Relaxed point defects in La4Al3O10 (I4/mmm)

Each is one defect in a periodic cell, named by the atoms that it adds and removes. Nearby atoms may have rearranged, and its site needn't be the most stable one. Unless it was free, the lattice is the bulk crystal's, which may come from another functional.

One O vacancy (Al15La20O49), relaxed in r2SCAN:
84
Lattice="-1.8897 -1.8897 13.8679 9.4485 5.6691 -13.8679 -1.8897 9.4485 -13.8679" pbc="T T T"
O 7.559 13.222 -23.912
La 5.682 13.254 -22.075
O 5.594 13.164 -19.624
La 3.726 11.335 -19.491
La 7.556 11.391 -19.492
Al 5.669 9.448 -17.663
O 1.902 11.339 -17.671
Al 5.666 13.222 -17.666
O 7.55 9.445 -17.641
O 5.673 11.329 -17.644
O 5.664 9.447 -15.752
O 1.884 9.467 -15.762
O 5.693 13.234 -15.763
La 7.558 7.559 -15.75
La 3.782 11.337 -15.75
O 5.672 7.557 -13.854
O -0.001 9.447 -13.851
O 3.778 9.448 -13.854
Al 1.885 9.453 -13.862
Al 5.671 9.451 -13.86
O 5.668 11.342 -13.859
La 3.779 7.558 -11.984
La 7.555 7.56 -11.967
O 1.884 9.454 -11.962
O 5.683 9.457 -11.963
La 3.777 11.334 -11.967
O 3.772 5.676 -10.096
Al 5.659 5.664 -10.057
O 1.897 7.567 -10.089
O 5.661 7.551 -10.093
O 3.788 9.442 -10.093
Al 5.674 9.438 -10.056
Al 1.9 9.453 -10.057
O 7.554 5.669 -10.04
O 0.005 9.447 -10.048
La 3.78 7.559 -8.276
La -0.025 7.571 -8.207
O 1.922 5.727 -8.064
O 5.607 5.698 -8.064
O 1.949 9.42 -8.064
O 5.639 9.388 -8.064
O 3.854 3.841 -5.757
O -0.064 3.853 -5.756
O 0.063 7.486 -5.756
O 3.781 7.558 -5.819
La 1.892 5.615 -5.624
La 5.722 5.671 -5.623
Al -0.005 3.782 -3.798
O 1.89 3.791 -3.808
Al 3.783 3.785 -3.798
O 3.776 5.678 -3.778
O -1.889 7.547 -3.807
Al 0.006 7.555 -3.798
O 1.898 7.561 -3.778
O 5.669 3.779 -3.743
O 0 5.668 -3.745
La 1.89 1.889 -1.913
O 0.012 3.756 -1.894
O 3.755 3.778 -1.894
La -1.891 5.667 -1.882
La 1.891 5.67 -1.885
Al 0.003 0.002 0.006
O 0 1.886 0.017
O 3.78 1.891 0.007
O -1.888 3.781 -0.001
Al 0.001 3.773 0.006
O 1.889 3.778 0.022
Al 3.779 3.775 0.006
O 5.671 3.779 -0.008
O 0 5.669 -0.002
O -0.008 -0.003 1.919
La 1.892 1.894 1.896
O -0.016 3.778 1.906
O 3.796 3.768 1.906
La -1.885 5.667 1.901
Al 0 0 3.807
O 0 1.895 3.82
O 3.78 1.889 3.795
O -1.89 3.778 3.799
Al -0.005 3.79 3.811
La -1.864 1.877 5.661
La 1.877 1.863 5.659
La 0 -0.001 8.129
O -1.902 -0.001 10.061
